Relaxed structures from a DFT study of B at the Σ3 (111)[1-10] symmetric tilt grain boundary in fcc Cu

They can include metastable forms and reference structures, such as a clean host or a free molecule. Learned potentials proposed many of the starting structures, and made any amorphous part.

A periodic cell (1 B and 144 Cu atoms), relaxed in r2SCAN with the first 12 atoms held:
145
Lattice="7.5851 -4.3793 0 7.5851 4.3793 0 0 0 24.7719" pbc="T T T"
Cu 5.057 -2.19 0
Cu 7.585 -2.19 0
Cu 10.113 -2.19 0
Cu 1.264 0 0
Cu 3.793 0 0
Cu 6.321 0 0
Cu 8.849 0 0
Cu 11.378 0 0
Cu 13.906 0 0
Cu 5.057 2.19 0
Cu 7.585 2.19 0
Cu 10.113 2.19 0
Cu 6.315 -2.915 2.058
Cu 8.843 -2.916 2.058
Cu 2.521 -0.727 2.058
Cu 5.049 -0.726 2.061
Cu 7.578 -0.727 2.058
Cu 10.109 -0.727 2.059
Cu 12.637 -0.726 2.063
Cu 3.786 1.464 2.058
Cu 6.315 1.463 2.061
Cu 8.844 1.462 2.062
Cu 11.372 1.463 2.061
Cu 7.581 3.652 2.059
Cu 7.573 -3.642 4.111
Cu 3.776 -1.452 4.114
Cu 6.307 -1.451 4.115
Cu 8.837 -1.453 4.111
Cu 11.368 -1.452 4.116
Cu 2.516 0.738 4.111
Cu 5.042 0.74 4.114
Cu 7.572 0.734 4.115
Cu 10.103 0.734 4.116
Cu 12.632 0.739 4.115
Cu 6.313 2.927 4.116
Cu 8.838 2.925 4.116
Cu 5.033 -2.172 6.171
Cu 7.567 -2.179 6.167
Cu 10.098 -2.179 6.167
Cu 1.247 0.008 6.167
Cu 3.773 0.012 6.169
Cu 6.294 0.012 6.171
Cu 8.833 0.006 6.169
Cu 11.371 0.012 6.172
Cu 13.893 0.011 6.169
Cu 5.048 2.206 6.172
Cu 7.572 2.189 6.172
Cu 10.094 2.19 6.173
Cu 6.28 -2.897 8.212
Cu 8.829 -2.908 8.216
Cu 2.51 -0.741 8.214
Cu 5.028 -0.713 8.248
Cu 7.545 -0.706 8.213
Cu 10.113 -0.706 8.212
Cu 12.632 -0.712 8.248
Cu 3.793 1.482 8.214
Cu 6.301 1.472 8.236
Cu 8.829 1.46 8.248
Cu 11.357 1.471 8.236
Cu 7.564 3.638 8.212
Cu 7.46 -3.694 10.216
Cu 8.826 -1.329 10.216
Cu 2.599 0.689 10.217
Cu 3.787 -1.463 10.311
Cu 6.298 -1.446 10.317
Cu 11.351 -1.446 10.317
Cu 5.058 0.737 10.312
Cu 12.59 0.739 10.311
Cu 7.552 0.77 10.311
Cu 10.096 0.773 10.312
Cu 6.276 2.913 10.312
Cu 8.824 2.936 10.317
B 8.82 -2.903 11.348
Cu 5.003 -2.16 12.402
Cu 3.761 0.018 12.393
Cu 6.269 0.032 12.402
Cu 8.82 0.017 12.393
Cu 11.37 0.034 12.401
Cu 13.876 0.017 12.392
Cu 5.051 2.217 12.402
Cu 7.552 2.179 12.401
Cu 10.087 2.182 12.402
Cu 7.469 -2.123 12.507
Cu 10.172 -2.12 12.506
Cu 1.233 -0.085 12.506
Cu 7.557 -3.639 14.515
Cu 3.75 -1.441 14.472
Cu 6.262 -1.426 14.51
Cu 8.826 -1.442 14.515
Cu 11.389 -1.426 14.509
Cu 2.508 0.742 14.513
Cu 7.554 0.725 14.472
Cu 10.095 0.726 14.472
Cu 5.019 0.758 14.472
Cu 12.631 0.759 14.472
Cu 6.315 2.937 14.472
Cu 8.825 2.893 14.509
Cu 2.504 -0.723 16.55
Cu 5.024 -0.711 16.545
Cu 12.637 -0.71 16.545
Cu 3.774 1.477 16.55
Cu 6.301 1.471 16.529
Cu 8.829 1.454 16.545
Cu 11.358 1.471 16.529
Cu 6.302 -2.903 16.551
Cu 8.831 -2.909 16.564
Cu 7.562 -0.721 16.551
Cu 10.1 -0.72 16.551
Cu 7.57 3.656 16.551
Cu 5.038 -2.18 18.598
Cu 7.568 -2.18 18.611
Cu 10.099 -2.179 18.61
Cu 1.248 0.007 18.61
Cu 3.773 0.011 18.603
Cu 6.303 0.011 18.598
Cu 8.834 0.006 18.604
Cu 11.363 0.011 18.597
Cu 13.893 0.01 18.604
Cu 5.042 2.2 18.597
Cu 7.568 2.196 18.597
Cu 10.097 2.197 18.597
Cu 7.573 -3.643 20.662
Cu 3.779 -1.453 20.656
Cu 6.307 -1.452 20.659
Cu 8.837 -1.453 20.662
Cu 11.367 -1.451 20.658
Cu 2.516 0.737 20.661
Cu 5.044 0.738 20.656
Cu 7.573 0.737 20.657
Cu 10.101 0.737 20.656
Cu 12.63 0.736 20.657
Cu 6.308 2.926 20.656
Cu 8.836 2.924 20.658
Cu 6.314 -2.916 22.712
Cu 8.843 -2.916 22.713
Cu 2.521 -0.727 22.712
Cu 5.049 -0.726 22.713
Cu 7.578 -0.726 22.712
Cu 10.108 -0.726 22.712
Cu 12.636 -0.726 22.714
Cu 3.786 1.464 22.712
Cu 6.315 1.464 22.711
Cu 8.843 1.462 22.714
Cu 11.371 1.463 22.711
Cu 7.579 3.652 22.712

A periodic cell (1 B and 144 Cu atoms), relaxed in r2SCAN with the first 12 atoms held:
145
Lattice="7.5851 -4.3793 0 7.5851 4.3793 0 0 0 24.7719" pbc="T T T"
Cu 5.057 -2.19 0
Cu 7.585 -2.19 0
Cu 10.113 -2.19 0
Cu 1.264 0 0
Cu 3.793 0 0
Cu 6.321 0 0
Cu 8.849 0 0
Cu 11.378 0 0
Cu 13.906 0 0
Cu 5.057 2.19 0
Cu 7.585 2.19 0
Cu 10.113 2.19 0
Cu 6.316 -2.914 2.061
Cu 8.843 -2.916 2.057
Cu 2.522 -0.728 2.062
Cu 5.047 -0.726 2.06
Cu 7.577 -0.725 2.061
Cu 10.107 -0.726 2.057
Cu 12.638 -0.726 2.062
Cu 3.786 1.464 2.058
Cu 6.313 1.466 2.06
Cu 8.842 1.461 2.06
Cu 11.373 1.461 2.06
Cu 7.582 3.653 2.061
Cu 7.576 -3.64 4.114
Cu 3.778 -1.463 4.117
Cu 8.835 -1.452 4.112
Cu 11.367 -1.452 4.111
Cu 6.301 -1.446 4.116
Cu 2.516 0.735 4.111
Cu 5.041 0.739 4.114
Cu 7.563 0.74 4.116
Cu 10.101 0.733 4.114
Cu 12.639 0.74 4.117
Cu 6.316 2.934 4.117
Cu 8.84 2.917 4.116
Cu 5.04 -2.18 6.181
Cu 7.548 -2.169 6.158
Cu 10.096 -2.18 6.159
Cu 1.246 -0.012 6.157
Cu 3.777 -0.013 6.158
Cu 6.295 0.015 6.192
Cu 8.813 0.022 6.158
Cu 11.379 0.021 6.157
Cu 13.899 0.016 6.192
Cu 5.06 2.21 6.158
Cu 7.569 2.2 6.181
Cu 10.096 2.188 6.192
Cu 8.733 -2.965 8.164
Cu 10.095 -0.607 8.164
Cu 3.867 1.416 8.162
Cu 6.276 -2.913 8.257
Cu 2.509 -0.722 8.26
Cu 5.055 -0.736 8.258
Cu 7.563 -0.717 8.259
Cu 12.625 -0.717 8.26
Cu 6.325 1.464 8.258
Cu 8.821 1.495 8.257
Cu 11.365 1.496 8.258
Cu 7.547 3.641 8.258
B 10.093 -2.178 9.303
Cu 7.558 -3.636 10.339
Cu 3.775 -1.471 10.343
Cu 6.27 -1.437 10.342
Cu 5.031 0.744 10.339
Cu 10.088 0.746 10.339
Cu 7.54 0.762 10.342
Cu 12.637 0.765 10.342
Cu 6.322 2.94 10.343
Cu 8.816 2.906 10.342
Cu 8.729 -1.39 10.434
Cu 11.452 -1.385 10.435
Cu 2.501 0.628 10.436
Cu 5.027 -2.172 12.424
Cu 7.535 -2.183 12.444
Cu 10.085 -2.173 12.439
Cu 1.214 0.004 12.446
Cu 3.783 0.005 12.446
Cu 6.299 0.013 12.412
Cu 8.818 0.04 12.444
Cu 11.349 0.041 12.446
Cu 13.867 0.012 12.413
Cu 5.048 2.195 12.446
Cu 7.554 2.207 12.424
Cu 10.084 2.218 12.413
Cu 7.558 -3.638 14.493
Cu 3.768 -1.453 14.495
Cu 6.292 -1.442 14.494
Cu 8.824 -1.445 14.488
Cu 11.356 -1.445 14.489
Cu 2.505 0.741 14.489
Cu 5.036 0.742 14.493
Cu 7.555 0.746 14.494
Cu 10.09 0.747 14.493
Cu 12.623 0.747 14.494
Cu 6.303 2.938 14.495
Cu 8.825 2.927 14.494
Cu 6.305 -2.907 16.549
Cu 8.832 -2.909 16.544
Cu 2.509 -0.72 16.545
Cu 5.035 -0.719 16.549
Cu 7.567 -0.72 16.545
Cu 10.096 -0.72 16.544
Cu 12.624 -0.718 16.545
Cu 3.775 1.47 16.545
Cu 6.301 1.473 16.549
Cu 8.83 1.468 16.549
Cu 11.36 1.468 16.549
Cu 7.57 3.66 16.549
Cu 5.041 -2.181 18.602
Cu 7.572 -2.181 18.603
Cu 10.099 -2.181 18.601
Cu 1.25 0.01 18.603
Cu 3.776 0.009 18.604
Cu 6.306 0.008 18.602
Cu 8.835 0.007 18.603
Cu 11.362 0.008 18.603
Cu 13.89 0.009 18.601
Cu 5.041 2.199 18.604
Cu 7.57 2.199 18.602
Cu 10.098 2.199 18.601
Cu 7.572 -3.643 20.658
Cu 3.78 -1.453 20.658
Cu 6.309 -1.454 20.658
Cu 8.838 -1.453 20.659
Cu 11.365 -1.453 20.659
Cu 2.516 0.737 20.659
Cu 5.045 0.737 20.658
Cu 7.574 0.737 20.658
Cu 10.102 0.738 20.658
Cu 12.629 0.737 20.657
Cu 6.309 2.927 20.657
Cu 8.837 2.927 20.657
Cu 6.314 -2.916 22.713
Cu 8.842 -2.915 22.712
Cu 2.521 -0.726 22.712
Cu 5.049 -0.726 22.712
Cu 7.578 -0.726 22.712
Cu 10.106 -0.726 22.713
Cu 12.635 -0.725 22.712
Cu 3.786 1.464 22.713
Cu 6.314 1.464 22.712
Cu 8.843 1.464 22.713
Cu 11.371 1.464 22.713
Cu 7.579 3.653 22.713

A periodic cell (1 B and 143 Cu atoms), relaxed in r2SCAN with the first 12 atoms held:
144
Lattice="7.5851 -4.3793 0 7.5851 4.3793 0 0 0 24.7719" pbc="T T T"
Cu 5.057 -2.19 0
Cu 7.585 -2.19 0
Cu 10.113 -2.19 0
Cu 1.264 0 0
Cu 3.793 0 0
Cu 6.321 0 0
Cu 8.849 0 0
Cu 11.378 0 0
Cu 13.906 0 0
Cu 5.057 2.19 0
Cu 7.585 2.19 0
Cu 10.113 2.19 0
Cu 6.315 -2.916 2.071
Cu 8.843 -2.916 2.072
Cu 2.522 -0.726 2.072
Cu 5.051 -0.727 2.071
Cu 7.58 -0.726 2.071
Cu 10.107 -0.727 2.072
Cu 12.636 -0.727 2.072
Cu 3.786 1.463 2.071
Cu 6.315 1.464 2.072
Cu 8.843 1.464 2.071
Cu 11.371 1.463 2.071
Cu 7.579 3.653 2.072
Cu 7.573 -3.643 4.14
Cu 3.781 -1.453 4.139
Cu 6.31 -1.454 4.136
Cu 8.837 -1.452 4.14
Cu 11.364 -1.454 4.137
Cu 2.515 0.736 4.14
Cu 5.043 0.737 4.137
Cu 7.574 0.739 4.137
Cu 10.101 0.738 4.137
Cu 12.631 0.736 4.136
Cu 6.308 2.926 4.14
Cu 8.837 2.928 4.139
Cu 5.045 -2.183 6.205
Cu 7.57 -2.18 6.209
Cu 10.093 -2.181 6.208
Cu 1.246 0.011 6.211
Cu 3.772 0.009 6.208
Cu 6.303 0.01 6.196
Cu 8.832 0.017 6.204
Cu 11.36 0.01 6.196
Cu 13.89 0.009 6.209
Cu 5.033 2.196 6.204
Cu 7.567 2.202 6.208
Cu 10.096 2.203 6.208
Cu 6.313 -2.915 8.286
Cu 8.827 -2.909 8.288
Cu 2.504 -0.716 8.286
Cu 5.041 -0.721 8.261
Cu 7.563 -0.71 8.261
Cu 10.09 -0.711 8.261
Cu 12.613 -0.721 8.261
Cu 3.758 1.465 8.284
Cu 6.292 1.47 8.261
Cu 8.827 1.487 8.284
Cu 11.362 1.469 8.261
Cu 7.564 3.664 8.288
Cu 3.786 -1.456 10.315
Cu 6.31 -1.45 10.329
Cu 8.822 -1.418 10.314
Cu 11.333 -1.45 10.328
Cu 5.016 0.733 10.329
Cu 12.628 0.734 10.329
Cu 7.554 0.763 10.328
Cu 10.091 0.763 10.329
Cu 6.271 2.922 10.314
Cu 7.592 -3.654 10.394
Cu 2.469 0.727 10.388
Cu 8.822 2.972 10.388
Cu 5.037 -2.178 12.387
Cu 7.591 -2.21 12.387
Cu 10.039 -2.213 12.386
B 1.221 0.023 12.38
Cu 3.707 0.003 12.387
Cu 6.289 0.019 12.387
Cu 8.817 0.034 12.386
Cu 11.345 0.019 12.387
Cu 13.926 0.005 12.387
Cu 5.01 2.2 12.386
Cu 7.568 2.266 12.386
Cu 10.067 2.263 12.386
Cu 7.593 -3.654 14.38
Cu 6.31 -1.45 14.444
Cu 11.334 -1.45 14.444
Cu 2.47 0.727 14.384
Cu 5.017 0.734 14.444
Cu 12.628 0.734 14.444
Cu 7.554 0.762 14.444
Cu 10.09 0.762 14.444
Cu 8.823 2.971 14.384
Cu 3.788 -1.457 14.458
Cu 8.823 -1.42 14.458
Cu 6.273 2.923 14.458
Cu 6.314 -2.916 16.487
Cu 8.828 -2.91 16.485
Cu 2.505 -0.717 16.485
Cu 5.041 -0.721 16.511
Cu 7.563 -0.71 16.512
Cu 10.091 -0.711 16.512
Cu 12.614 -0.721 16.511
Cu 3.758 1.466 16.489
Cu 6.293 1.47 16.512
Cu 8.827 1.486 16.489
Cu 11.362 1.469 16.511
Cu 7.566 3.663 16.485
Cu 5.045 -2.183 18.567
Cu 7.571 -2.181 18.564
Cu 10.093 -2.18 18.564
Cu 1.247 0.01 18.561
Cu 3.773 0.009 18.565
Cu 6.303 0.011 18.576
Cu 8.831 0.017 18.569
Cu 11.359 0.01 18.576
Cu 13.891 0.008 18.564
Cu 5.033 2.197 18.569
Cu 7.567 2.202 18.564
Cu 10.096 2.202 18.565
Cu 7.573 -3.643 20.632
Cu 3.781 -1.453 20.633
Cu 6.31 -1.453 20.636
Cu 8.837 -1.451 20.633
Cu 11.363 -1.454 20.636
Cu 2.515 0.737 20.633
Cu 5.042 0.737 20.636
Cu 7.572 0.74 20.636
Cu 10.1 0.739 20.636
Cu 12.631 0.736 20.636
Cu 6.307 2.926 20.633
Cu 8.836 2.928 20.633
Cu 6.315 -2.916 22.701
Cu 8.842 -2.915 22.699
Cu 2.522 -0.726 22.699
Cu 5.05 -0.726 22.701
Cu 7.579 -0.725 22.701
Cu 10.106 -0.726 22.701
Cu 12.635 -0.727 22.701
Cu 3.785 1.464 22.701
Cu 6.314 1.464 22.701
Cu 8.842 1.464 22.701
Cu 11.37 1.464 22.701
Cu 7.578 3.653 22.699

A periodic cell (1 B and 143 Cu atoms), relaxed in r2SCAN with the first 12 atoms held:
144
Lattice="7.5851 -4.3793 0 7.5851 4.3793 0 0 0 24.7719" pbc="T T T"
Cu 5.057 -2.19 0
Cu 7.585 -2.19 0
Cu 10.113 -2.19 0
Cu 1.264 0 0
Cu 3.793 0 0
Cu 6.321 0 0
Cu 8.849 0 0
Cu 11.378 0 0
Cu 13.906 0 0
Cu 5.057 2.19 0
Cu 7.585 2.19 0
Cu 10.113 2.19 0
Cu 6.315 -2.916 2.07
Cu 8.843 -2.916 2.072
Cu 2.522 -0.726 2.072
Cu 5.051 -0.727 2.072
Cu 7.58 -0.727 2.07
Cu 10.107 -0.726 2.072
Cu 12.635 -0.727 2.071
Cu 3.786 1.463 2.072
Cu 6.314 1.464 2.071
Cu 8.844 1.464 2.071
Cu 11.371 1.464 2.071
Cu 7.578 3.653 2.072
Cu 7.573 -3.643 4.14
Cu 6.312 -1.455 4.138
Cu 8.838 -1.452 4.14
Cu 11.362 -1.453 4.139
Cu 3.779 -1.45 4.139
Cu 2.514 0.738 4.14
Cu 5.042 0.736 4.139
Cu 7.572 0.738 4.13
Cu 10.1 0.742 4.137
Cu 12.628 0.737 4.13
Cu 6.303 2.925 4.137
Cu 8.835 2.929 4.139
Cu 5.044 -2.182 6.196
Cu 7.58 -2.187 6.217
Cu 10.094 -2.181 6.215
Cu 1.247 0.012 6.215
Cu 3.771 0.012 6.212
Cu 6.308 0.007 6.196
Cu 8.83 0.017 6.196
Cu 11.358 0.017 6.195
Cu 13.881 0.008 6.196
Cu 5.026 2.194 6.213
Cu 7.561 2.198 6.195
Cu 10.095 2.214 6.213
Cu 5.05 -0.726 8.247
Cu 10.091 -0.698 8.248
Cu 7.545 3.653 8.248
Cu 6.312 -2.916 8.265
Cu 8.862 -2.927 8.319
Cu 2.506 -0.681 8.311
Cu 7.577 -0.724 8.265
Cu 12.604 -0.724 8.264
Cu 3.739 1.454 8.31
Cu 6.286 1.463 8.264
Cu 8.825 1.489 8.264
Cu 11.358 1.488 8.264
Cu 7.611 -3.633 10.317
Cu 8.848 -1.491 10.317
Cu 11.319 -1.495 10.315
Cu 3.739 -1.396 10.315
Cu 6.294 -1.444 10.314
B 2.49 0.741 10.338
Cu 4.974 0.744 10.315
Cu 7.557 0.746 10.315
Cu 10.085 0.747 10.314
Cu 12.613 0.746 10.315
Cu 6.291 2.935 10.314
Cu 8.85 2.988 10.315
Cu 10.08 -2.207 12.327
Cu 1.263 0.037 12.327
Cu 3.725 0.039 12.321
Cu 5.013 -2.163 12.37
Cu 7.538 -2.163 12.387
Cu 6.275 0.024 12.37
Cu 8.816 0.006 12.371
Cu 11.343 0.006 12.37
Cu 13.884 0.025 12.371
Cu 5.038 2.217 12.385
Cu 7.563 2.216 12.37
Cu 10.08 2.192 12.385
Cu 7.565 -3.637 14.43
Cu 3.764 -1.435 14.428
Cu 6.293 -1.443 14.444
Cu 8.829 -1.449 14.431
Cu 11.344 -1.448 14.431
Cu 2.501 0.745 14.432
Cu 5.022 0.742 14.428
Cu 7.558 0.746 14.435
Cu 10.086 0.744 14.444
Cu 12.614 0.746 14.435
Cu 6.295 2.936 14.444
Cu 8.823 2.942 14.431
Cu 6.302 -2.909 16.5
Cu 8.83 -2.908 16.5
Cu 2.508 -0.717 16.5
Cu 5.035 -0.717 16.501
Cu 7.567 -0.718 16.5
Cu 10.093 -0.718 16.502
Cu 12.618 -0.718 16.5
Cu 3.771 1.471 16.5
Cu 6.298 1.471 16.5
Cu 8.827 1.474 16.5
Cu 11.357 1.474 16.5
Cu 7.565 3.662 16.501
Cu 5.04 -2.18 18.567
Cu 7.569 -2.18 18.568
Cu 10.097 -2.18 18.568
Cu 1.248 0.01 18.568
Cu 3.776 0.01 18.569
Cu 6.305 0.01 18.567
Cu 8.833 0.011 18.567
Cu 11.36 0.011 18.567
Cu 13.889 0.009 18.567
Cu 5.039 2.2 18.568
Cu 7.567 2.2 18.567
Cu 10.096 2.2 18.568
Cu 7.572 -3.642 20.635
Cu 3.779 -1.452 20.635
Cu 6.308 -1.452 20.635
Cu 8.836 -1.452 20.635
Cu 11.364 -1.451 20.635
Cu 2.515 0.738 20.636
Cu 5.043 0.738 20.635
Cu 7.572 0.739 20.634
Cu 10.1 0.738 20.635
Cu 12.628 0.737 20.634
Cu 6.307 2.927 20.635
Cu 8.835 2.927 20.635
Cu 6.313 -2.916 22.701
Cu 8.841 -2.915 22.701
Cu 2.521 -0.726 22.701
Cu 5.049 -0.725 22.701
Cu 7.579 -0.725 22.701
Cu 10.107 -0.725 22.701
Cu 12.635 -0.726 22.701
Cu 3.785 1.464 22.701
Cu 6.314 1.465 22.701
Cu 8.842 1.464 22.701
Cu 11.37 1.464 22.701
Cu 7.578 3.653 22.701

A slab (1 B and 144 Cu atoms), relaxed in r2SCAN with the first 12 atoms held:
145
Lattice="7.5851 -4.3793 0 7.5851 4.3793 0 0 0 35.64" pbc="T T F"
Cu 5.057 -2.19 18.85
Cu 7.586 -2.19 18.85
Cu 10.114 -2.19 18.85
Cu 1.265 0 18.85
Cu 3.793 0 18.85
Cu 6.322 0 18.85
Cu 8.85 0 18.85
Cu 11.378 0 18.85
Cu 13.907 0 18.85
Cu 5.057 2.189 18.85
Cu 7.586 2.189 18.85
Cu 10.114 2.189 18.85
Cu 4.135 0.297 5.471
Cu 1.275 0.029 6.439
Cu 6.398 0.066 6.395
Cu 10.079 2.162 6.441
Cu 5.125 2.295 6.41
Cu 7.578 -2.157 6.474
Cu 10.197 -2.246 6.468
Cu 4.966 -1.986 6.489
Cu 8.881 -0.023 6.465
Cu 11.385 0.029 6.473
Cu 13.9 0.093 6.468
Cu 7.597 2.233 6.451
B 3.233 -0.395 6.998
Cu 4.99 0.698 8.393
Cu 7.576 -3.632 8.51
Cu 8.864 -1.466 8.507
Cu 11.397 -1.453 8.512
Cu 6.328 -1.43 8.51
Cu 7.575 0.739 8.486
Cu 10.111 0.72 8.521
Cu 12.637 0.761 8.507
Cu 6.314 2.928 8.493
Cu 8.842 2.927 8.521
Cu 3.776 -1.483 8.628
Cu 2.512 0.735 8.579
Cu 6.31 1.457 10.529
Cu 6.313 -2.908 10.572
Cu 8.839 -2.914 10.595
Cu 2.512 -0.733 10.64
Cu 5.064 -0.72 10.596
Cu 7.589 -0.721 10.565
Cu 10.117 -0.741 10.575
Cu 12.646 -0.728 10.569
Cu 11.375 1.443 10.613
Cu 3.8 1.459 10.583
Cu 8.848 1.459 10.568
Cu 7.58 3.657 10.569
Cu 7.573 -2.179 12.645
Cu 6.321 0.013 12.637
Cu 8.847 0 12.637
Cu 13.896 0.008 12.637
Cu 5.058 2.192 12.635
Cu 7.577 2.194 12.627
Cu 5.05 -2.183 12.657
Cu 10.108 -2.19 12.651
Cu 1.248 0.006 12.664
Cu 3.788 0.005 12.661
Cu 11.373 -0.008 12.652
Cu 10.103 2.185 12.667
Cu 7.574 -3.643 14.716
Cu 3.787 -1.458 14.723
Cu 6.316 -1.452 14.714
Cu 8.844 -1.457 14.712
Cu 11.377 -1.462 14.714
Cu 2.522 0.733 14.721
Cu 5.056 0.734 14.712
Cu 7.585 0.734 14.707
Cu 10.109 0.727 14.718
Cu 12.636 0.731 14.715
Cu 6.318 2.924 14.706
Cu 8.84 2.921 14.719
Cu 6.315 -2.915 16.779
Cu 8.844 -2.916 16.779
Cu 2.523 -0.728 16.78
Cu 5.054 -0.726 16.78
Cu 7.582 -0.726 16.778
Cu 10.11 -0.73 16.778
Cu 12.639 -0.728 16.779
Cu 3.79 1.461 16.78
Cu 6.319 1.463 16.774
Cu 8.846 1.461 16.78
Cu 11.373 1.46 16.78
Cu 7.58 3.653 16.78
Cu 6.322 -2.92 20.92
Cu 8.851 -2.92 20.92
Cu 2.53 -0.731 20.92
Cu 5.058 -0.73 20.92
Cu 7.586 -0.73 20.92
Cu 10.115 -0.731 20.92
Cu 12.643 -0.73 20.92
Cu 3.794 1.459 20.92
Cu 6.323 1.459 20.92
Cu 8.851 1.459 20.92
Cu 11.379 1.459 20.921
Cu 7.587 3.649 20.92
Cu 7.586 -3.65 22.985
Cu 3.794 -1.46 22.986
Cu 6.322 -1.46 22.986
Cu 8.851 -1.46 22.986
Cu 11.379 -1.46 22.985
Cu 2.53 0.729 22.986
Cu 5.058 0.729 22.986
Cu 7.587 0.729 22.986
Cu 10.114 0.729 22.985
Cu 12.643 0.729 22.986
Cu 6.322 2.919 22.986
Cu 8.851 2.919 22.986
Cu 5.057 -2.189 25.051
Cu 7.585 -2.19 25.051
Cu 10.114 -2.189 25.051
Cu 1.264 0 25.051
Cu 3.793 0 25.051
Cu 6.321 0 25.051
Cu 8.85 0.001 25.051
Cu 11.378 0 25.051
Cu 13.906 0 25.051
Cu 5.057 2.19 25.051
Cu 7.585 2.19 25.051
Cu 10.114 2.19 25.051
Cu 6.319 -2.918 27.111
Cu 8.848 -2.918 27.111
Cu 2.526 -0.728 27.111
Cu 5.055 -0.728 27.111
Cu 7.583 -0.729 27.11
Cu 10.112 -0.729 27.111
Cu 12.64 -0.728 27.11
Cu 3.791 1.461 27.111
Cu 6.319 1.461 27.111
Cu 8.847 1.462 27.11
Cu 11.376 1.461 27.11
Cu 7.583 3.651 27.11
Cu 7.585 -3.649 29.153
Cu 3.793 -1.459 29.152
Cu 6.322 -1.46 29.153
Cu 8.85 -1.46 29.153
Cu 11.378 -1.459 29.153
Cu 2.529 0.73 29.153
Cu 5.057 0.73 29.153
Cu 7.586 0.73 29.152
Cu 10.114 0.73 29.152
Cu 12.642 0.73 29.152
Cu 6.321 2.92 29.152
Cu 8.85 2.92 29.153

A slab (1 B and 143 Cu atoms), relaxed in r2SCAN with the first 12 atoms held:
144
Lattice="7.5851 -4.3793 0 7.5851 4.3793 0 0 0 35.64" pbc="T T F"
Cu 5.057 -2.19 18.85
Cu 7.586 -2.19 18.85
Cu 10.114 -2.19 18.85
Cu 1.265 0 18.85
Cu 3.793 0 18.85
Cu 6.322 0 18.85
Cu 8.85 0 18.85
Cu 11.378 0 18.85
Cu 13.907 0 18.85
Cu 5.057 2.189 18.85
Cu 7.586 2.189 18.85
Cu 10.114 2.189 18.85
Cu 5.055 -2.189 6.48
Cu 7.583 -2.189 6.48
Cu 10.111 -2.189 6.48
Cu 1.262 0.001 6.48
Cu 3.791 0.001 6.48
Cu 6.319 0 6.48
Cu 8.847 0 6.481
Cu 11.376 0.001 6.481
Cu 13.904 0.001 6.481
Cu 5.055 2.19 6.481
Cu 7.583 2.19 6.481
Cu 10.112 2.19 6.481
Cu 7.582 -3.648 8.522
Cu 3.79 -1.458 8.522
Cu 6.318 -1.458 8.522
Cu 8.846 -1.458 8.522
Cu 11.374 -1.459 8.523
Cu 2.525 0.731 8.523
Cu 5.054 0.731 8.522
Cu 7.582 0.731 8.523
Cu 10.11 0.731 8.523
Cu 12.639 0.731 8.523
Cu 6.318 2.921 8.523
Cu 8.846 2.921 8.522
Cu 6.321 -2.92 10.582
Cu 8.849 -2.92 10.582
Cu 2.528 -0.73 10.582
Cu 5.057 -0.73 10.582
Cu 7.585 -0.73 10.582
Cu 10.113 -0.73 10.582
Cu 12.642 -0.73 10.582
Cu 3.793 1.459 10.582
Cu 6.321 1.46 10.582
Cu 8.849 1.46 10.582
Cu 11.377 1.459 10.582
Cu 7.585 3.649 10.582
Cu 5.056 -2.189 12.647
Cu 7.584 -2.189 12.648
Cu 10.113 -2.189 12.647
Cu 1.264 0 12.647
Cu 3.792 0 12.647
Cu 6.32 0 12.647
Cu 8.848 0 12.647
Cu 11.376 0 12.648
Cu 13.905 0 12.647
Cu 5.056 2.19 12.648
Cu 7.584 2.19 12.648
Cu 10.112 2.19 12.648
Cu 7.583 -3.649 14.714
Cu 3.791 -1.458 14.714
Cu 6.319 -1.459 14.715
Cu 8.847 -1.459 14.714
Cu 11.375 -1.459 14.714
Cu 2.527 0.731 14.714
Cu 5.055 0.731 14.714
Cu 7.583 0.731 14.714
Cu 10.111 0.731 14.715
Cu 12.64 0.731 14.714
Cu 6.319 2.921 14.715
Cu 8.847 2.921 14.714
Cu 6.318 -2.918 16.779
Cu 8.847 -2.918 16.778
Cu 2.526 -0.728 16.779
Cu 5.054 -0.728 16.779
Cu 7.582 -0.728 16.779
Cu 10.111 -0.728 16.779
Cu 12.639 -0.728 16.779
Cu 3.79 1.461 16.779
Cu 6.318 1.461 16.778
Cu 8.846 1.461 16.779
Cu 11.375 1.461 16.778
Cu 7.582 3.651 16.779
Cu 6.321 -2.92 20.922
Cu 8.847 -2.918 20.923
Cu 2.529 -0.731 20.918
Cu 5.06 -0.731 20.918
Cu 7.586 -0.729 20.922
Cu 10.111 -0.732 20.92
Cu 12.641 -0.731 20.918
Cu 3.794 1.46 20.918
Cu 6.324 1.461 20.918
Cu 8.85 1.461 20.919
Cu 11.379 1.457 20.918
Cu 7.587 3.653 20.92
Cu 7.581 -3.644 22.997
Cu 3.794 -1.465 22.977
Cu 6.324 -1.461 22.994
Cu 8.843 -1.458 22.997
Cu 11.374 -1.461 22.984
Cu 2.525 0.732 22.98
Cu 5.062 0.731 22.976
Cu 7.587 0.735 22.986
Cu 10.11 0.726 22.981
Cu 12.639 0.726 22.987
Cu 6.323 2.925 22.98
Cu 8.849 2.924 22.985
Cu 5.064 -2.2 25.049
Cu 3.804 -0.006 25.016
Cu 6.334 0 25.049
Cu 5.065 2.192 25.037
Cu 10.116 2.183 25.04
Cu 7.601 -2.198 25.097
Cu 10.107 -2.19 25.055
Cu 1.263 0.007 25.056
Cu 8.847 0.004 25.058
Cu 11.374 -0.004 25.053
Cu 13.902 0 25.058
Cu 7.588 2.196 25.052
Cu 6.326 -2.922 27.132
Cu 2.54 -0.726 27.066
Cu 5.075 -0.741 27.078
Cu 7.59 -0.733 27.132
Cu 10.091 -0.712 27.108
Cu 12.613 -0.736 27.117
Cu 3.798 1.448 27.06
Cu 6.312 1.46 27.112
Cu 8.84 1.488 27.117
Cu 11.372 1.467 27.115
Cu 7.559 3.66 27.108
Cu 8.923 -2.961 27.248
B 2.822 0.57 28.752
Cu 11.254 -1.579 29.122
Cu 3.745 -1.385 29.142
Cu 4.971 0.731 29.14
Cu 10.09 0.75 29.148
Cu 6.291 2.929 29.147
Cu 8.886 3.077 29.123
Cu 7.534 -3.619 29.18
Cu 6.279 -1.438 29.16
Cu 8.794 -1.432 29.181
Cu 12.589 0.723 29.156
Cu 7.564 0.777 29.155
